Relaxed structures: MnCo4Ga3

Biaxial strain was applied to MnCo4Ga3 in the (0001) plane. Positive strain is tensile. Indices refer to the conventional cell of the ordered crystal (R-3m). On the cubic axes of the simpler crystal in which Mn and Ga aren't told apart, (0001) is of the type {111}. The atoms and the rest of the lattice relaxed, so that the only stress is the imposed one.

MnCo4Ga3 (R-3m), spin-polarized, relaxed in r2SCAN+rVV10:
{"group": "R-3m", "cell": {"a": 4.021, "c": 19.74}, "sites": [["Co", "6c", 0, 0, 0.1265], ["Co", "6c", 0, 0, 0.3767], ["Ga", "3b", 0, 0, 0.5], ["Ga", "6c", 0, 0, 0.2535], ["Mn", "3a", 0, 0, 0]]}

MnCo4Ga3 (R-3m), spin-polarized, relaxed in HISS (doubtful):
{"group": "R-3m", "cell": {"a": 4.267, "c": 21.007}, "sites": [["Co", "6c", 0, 0, 0.1275], ["Co", "6c", 0, 0, 0.3788], ["Ga", "3b", 0, 0, 0.5], ["Ga", "6c", 0, 0, 0.2573], ["Mn", "3a", 0, 0, 0]]}

MnCo4Ga3 (R-3m), spin-polarized, relaxed in HSE06 (doubtful):
{"group": "R-3m", "cell": {"a": 4.247, "c": 20.518}, "sites": [["Co", "6c", 0, 0, 0.1287], ["Co", "6c", 0, 0, 0.3791], ["Ga", "3b", 0, 0, 0.5], ["Ga", "6c", 0, 0, 0.2596], ["Mn", "3a", 0, 0, 0]]}

MnCo4Ga3 (R-3m), -1.2% biaxial strain in the (0001) plane, spin-polarized, relaxed in r2SCAN:
{"group": "R-3m", "cell": {"a": 3.986, "c": 19.951}, "sites": [["Co", "6c", 0, 0, 0.1263], ["Co", "6c", 0, 0, 0.3765], ["Ga", "3b", 0, 0, 0.5], ["Ga", "6c", 0, 0, 0.2534], ["Mn", "3a", 0, 0, 0]]}

MnCo4Ga3 (R-3m), -1.2% biaxial strain in the (0001) plane, spin-polarized, relaxed in PBEsol:
{"group": "R-3m", "cell": {"a": 3.954, "c": 19.801}, "sites": [["Co", "6c", 0, 0, 0.1252], ["Co", "6c", 0, 0, 0.3758], ["Ga", "3b", 0, 0, 0.5], ["Ga", "6c", 0, 0, 0.2533], ["Mn", "3a", 0, 0, 0]]}

MnCo4Ga3 (R-3m), -1.2% biaxial strain in the (0001) plane, spin-polarized, relaxed in r2SCAN+rVV10:
{"group": "R-3m", "cell": {"a": 3.972, "c": 19.883}, "sites": [["Co", "6c", 0, 0, 0.1262], ["Co", "6c", 0, 0, 0.3765], ["Ga", "3b", 0, 0, 0.5], ["Ga", "6c", 0, 0, 0.2533], ["Mn", "3a", 0, 0, 0]]}

MnCo4Ga3 (R-3m), -1.2% biaxial strain in the (0001) plane, spin-polarized, relaxed in HISS (doubtful):
{"group": "R-3m", "cell": {"a": 4.219, "c": 21.143}, "sites": [["Co", "6c", 0, 0, 0.1267], ["Co", "6c", 0, 0, 0.3785], ["Ga", "3b", 0, 0, 0.5], ["Ga", "6c", 0, 0, 0.2572], ["Mn", "3a", 0, 0, 0]]}

MnCo4Ga3 (R-3m), -1.2% biaxial strain in the (0001) plane, spin-polarized, relaxed in HSE06 (doubtful):
{"group": "R-3m", "cell": {"a": 4.195, "c": 20.563}, "sites": [["Co", "6c", 0, 0, 0.1278], ["Co", "6c", 0, 0, 0.3787], ["Ga", "3b", 0, 0, 0.5], ["Ga", "6c", 0, 0, 0.259], ["Mn", "3a", 0, 0, 0]]}

MnCo4Ga3 (R-3m), -2.4% biaxial strain in the (0001) plane, spin-polarized, relaxed in r2SCAN:
{"group": "R-3m", "cell": {"a": 3.938, "c": 20.124}, "sites": [["Co", "6c", 0, 0, 0.1259], ["Co", "6c", 0, 0, 0.3763], ["Ga", "3b", 0, 0, 0.5], ["Ga", "6c", 0, 0, 0.2532], ["Mn", "3a", 0, 0, 0]]}

MnCo4Ga3 (R-3m), -2.4% biaxial strain in the (0001) plane, spin-polarized, relaxed in PBEsol:
{"group": "R-3m", "cell": {"a": 3.906, "c": 19.986}, "sites": [["Co", "6c", 0, 0, 0.125], ["Co", "6c", 0, 0, 0.3754], ["Ga", "3b", 0, 0, 0.5], ["Ga", "6c", 0, 0, 0.2532], ["Mn", "3a", 0, 0, 0]]}

MnCo4Ga3 (R-3m), -2.4% biaxial strain in the (0001) plane, spin-polarized, relaxed in r2SCAN+rVV10:
{"group": "R-3m", "cell": {"a": 3.924, "c": 20.053}, "sites": [["Co", "6c", 0, 0, 0.1258], ["Co", "6c", 0, 0, 0.3762], ["Ga", "3b", 0, 0, 0.5], ["Ga", "6c", 0, 0, 0.2531], ["Mn", "3a", 0, 0, 0]]}

MnCo4Ga3 (R-3m), -2.4% biaxial strain in the (0001) plane, spin-polarized, relaxed in HISS (doubtful):
{"group": "R-3m", "cell": {"a": 4.168, "c": 21.316}, "sites": [["Co", "6c", 0, 0, 0.1259], ["Co", "6c", 0, 0, 0.3782], ["Ga", "3b", 0, 0, 0.5], ["Ga", "6c", 0, 0, 0.2568], ["Mn", "3a", 0, 0, 0]]}

MnCo4Ga3 (R-3m), -2.4% biaxial strain in the (0001) plane, spin-polarized, relaxed in HSE06 (doubtful):
{"group": "R-3m", "cell": {"a": 4.144, "c": 20.528}, "sites": [["Co", "6c", 0, 0, 0.1269], ["Co", "6c", 0, 0, 0.3785], ["Ga", "3b", 0, 0, 0.5], ["Ga", "6c", 0, 0, 0.2589], ["Mn", "3a", 0, 0, 0]]}

MnCo4Ga3 (R-3m), -3.6% biaxial strain in the (0001) plane, spin-polarized, relaxed in r2SCAN:
{"group": "R-3m", "cell": {"a": 3.889, "c": 20.329}, "sites": [["Co", "6c", 0, 0, 0.1254], ["Co", "6c", 0, 0, 0.3759], ["Ga", "3b", 0, 0, 0.5], ["Ga", "6c", 0, 0, 0.253], ["Mn", "3a", 0, 0, 0]]}

MnCo4Ga3 (R-3m), -3.6% biaxial strain in the (0001) plane, spin-polarized, relaxed in PBEsol:
{"group": "R-3m", "cell": {"a": 3.858, "c": 20.209}, "sites": [["Co", "6c", 0, 0, 0.1247], ["Co", "6c", 0, 0, 0.3749], ["Ga", "3b", 0, 0, 0.5], ["Ga", "6c", 0, 0, 0.2531], ["Mn", "3a", 0, 0, 0]]}

MnCo4Ga3 (R-3m), -3.6% biaxial strain in the (0001) plane, spin-polarized, relaxed in r2SCAN+rVV10:
{"group": "R-3m", "cell": {"a": 3.876, "c": 20.257}, "sites": [["Co", "6c", 0, 0, 0.1254], ["Co", "6c", 0, 0, 0.3758], ["Ga", "3b", 0, 0, 0.5], ["Ga", "6c", 0, 0, 0.2529], ["Mn", "3a", 0, 0, 0]]}

MnCo4Ga3 (R-3m), -3.6% biaxial strain in the (0001) plane, spin-polarized, relaxed in HISS (doubtful):
{"group": "R-3m", "cell": {"a": 4.117, "c": 21.505}, "sites": [["Co", "6c", 0, 0, 0.1252], ["Co", "6c", 0, 0, 0.3778], ["Ga", "3b", 0, 0, 0.5], ["Ga", "6c", 0, 0, 0.2564], ["Mn", "3a", 0, 0, 0]]}

MnCo4Ga3 (R-3m), -3.6% biaxial strain in the (0001) plane, spin-polarized, relaxed in HSE06 (doubtful):
{"group": "R-3m", "cell": {"a": 4.093, "c": 20.951}, "sites": [["Co", "6c", 0, 0, 0.1254], ["Co", "6c", 0, 0, 0.3772], ["Ga", "3b", 0, 0, 0.5], ["Ga", "6c", 0, 0, 0.2538], ["Mn", "3a", 0, 0, 0]]}

MnCo4Ga3 (R-3m), -3.6% biaxial strain in the (0001) plane, other dimensions held, spin-polarized, relaxed in r2SCAN:
{"group": "R-3m", "cell": {"a": 3.889, "c": 19.807}, "sites": [["Co", "6c", 0, 0, 0.1257], ["Co", "6c", 0, 0, 0.376], ["Ga", "3b", 0, 0, 0.5], ["Ga", "6c", 0, 0, 0.2528], ["Mn", "3a", 0, 0, 0]]}

MnCo4Ga3 (R-3m), -3.6% biaxial strain in the (0001) plane, other dimensions held, spin-polarized, relaxed in PBEsol:
{"group": "R-3m", "cell": {"a": 3.858, "c": 19.646}, "sites": [["Co", "6c", 0, 0, 0.1251], ["Co", "6c", 0, 0, 0.3753], ["Ga", "3b", 0, 0, 0.5], ["Ga", "6c", 0, 0, 0.2528], ["Mn", "3a", 0, 0, 0]]}

MnCo4Ga3 (R-3m), -3.6% biaxial strain in the (0001) plane, other dimensions held, spin-polarized, relaxed in r2SCAN+rVV10:
{"group": "R-3m", "cell": {"a": 3.876, "c": 19.74}, "sites": [["Co", "6c", 0, 0, 0.1257], ["Co", "6c", 0, 0, 0.3759], ["Ga", "3b", 0, 0, 0.5], ["Ga", "6c", 0, 0, 0.2527], ["Mn", "3a", 0, 0, 0]]}

MnCo4Ga3 (R-3m), -3.6% biaxial strain in the (0001) plane, other dimensions held, spin-polarized, relaxed in HISS (doubtful):
{"group": "R-3m", "cell": {"a": 4.117, "c": 20.93}, "sites": [["Co", "6c", 0, 0, 0.1262], ["Co", "6c", 0, 0, 0.378], ["Ga", "3b", 0, 0, 0.5], ["Ga", "6c", 0, 0, 0.2563], ["Mn", "3a", 0, 0, 0]]}

MnCo4Ga3 (R-3m), -3.6% biaxial strain in the (0001) plane, other dimensions held, spin-polarized, relaxed in HSE06 (doubtful):
{"group": "R-3m", "cell": {"a": 4.093, "c": 20.527}, "sites": [["Co", "6c", 0, 0, 0.1264], ["Co", "6c", 0, 0, 0.3775], ["Ga", "3b", 0, 0, 0.5], ["Ga", "6c", 0, 0, 0.2519], ["Mn", "3a", 0, 0, 0]]}
